Relaxed structures: F-43m AlP(110) on F-43m BN(110)

4 cells of AlP(110) on 9 of BN(110), with [1-10] along [1-1-4]; the film is strained by −0.9% and −0.9% in the plane and +0.6% along its normal. The learned potential PET-MAD placed the film on the substrate, for up to three pairs of terminations. DFT then relaxed up to 6 Å on each side of the interface, with the rest of the substrate held and the rest of the film rigid, and the same atoms of each slab alone.

The strained slab of F-43m AlP(110) alone (40 Al and 40 P atoms), relaxed in r2SCAN+rVV10:
80
Lattice="2.5531 7.2211 0 -10.2122 3.6106 0 0 0 32" pbc="T T F"
P -2.865 3.802 7.059
P -7.971 5.606 7.059
P -1.589 7.412 7.059
P -6.695 9.217 7.059
Al -2.446 1.622 7.676
Al -7.552 3.427 7.676
Al -1.169 5.233 7.676
Al -6.275 7.038 7.676
Al -3.976 4.194 9.106
Al -9.082 5.999 9.106
Al -2.7 7.804 9.106
Al -7.806 9.61 9.106
P -0.802 1.041 9.212
P -5.908 2.846 9.212
P 0.474 4.651 9.212
P -4.632 6.457 9.212
P -2.746 3.759 11.117
P -7.853 5.564 11.117
P -1.47 7.369 11.117
P -6.576 9.175 11.117
Al -2.084 1.494 11.162
Al -7.19 3.299 11.162
Al -0.807 5.104 11.162
Al -5.913 6.909 11.162
P -0.806 1.042 13.086
P -5.912 2.847 13.086
Al -3.986 4.196 13.086
P 0.471 4.652 13.086
Al -9.093 6.002 13.086
P -4.635 6.457 13.086
Al -2.71 7.807 13.086
Al -7.816 9.612 13.086
Al -2.072 1.488 15.03
Al -7.178 3.294 15.03
P -2.721 3.75 15.03
Al -0.795 5.099 15.03
P -7.827 5.555 15.03
Al -5.901 6.904 15.03
P -1.444 7.36 15.03
P -6.55 9.165 15.03
P -0.806 1.042 16.974
P -5.912 2.847 16.974
Al -3.986 4.196 16.974
P 0.471 4.652 16.974
Al -9.093 6.002 16.974
P -4.635 6.457 16.974
Al -2.71 7.807 16.974
Al -7.816 9.612 16.974
Al -2.072 1.488 18.917
Al -7.178 3.294 18.917
P -2.721 3.75 18.917
Al -0.795 5.099 18.917
P -7.827 5.555 18.917
Al -5.901 6.904 18.917
P -1.444 7.36 18.917
P -6.55 9.165 18.917
Al -4.002 4.205 20.833
Al -9.108 6.011 20.833
Al -2.725 7.816 20.833
Al -7.831 9.621 20.833
P -0.829 1.053 20.877
P -5.936 2.858 20.877
P 0.447 4.663 20.877
P -4.659 6.469 20.877
P -2.723 3.754 22.78
P -7.829 5.559 22.78
P -1.446 7.364 22.78
P -6.552 9.169 22.78
Al -2.071 1.492 22.879
Al -7.177 3.297 22.879
Al -0.794 5.102 22.879
Al -5.9 6.908 22.879
Al 0.731 2.533 24.304
Al -4.375 4.338 24.304
Al 2.007 6.144 24.304
Al -3.099 7.949 24.304
P -0.954 1.097 24.922
P -6.06 2.902 24.922
P 0.322 4.708 24.922
P -4.784 6.513 24.922
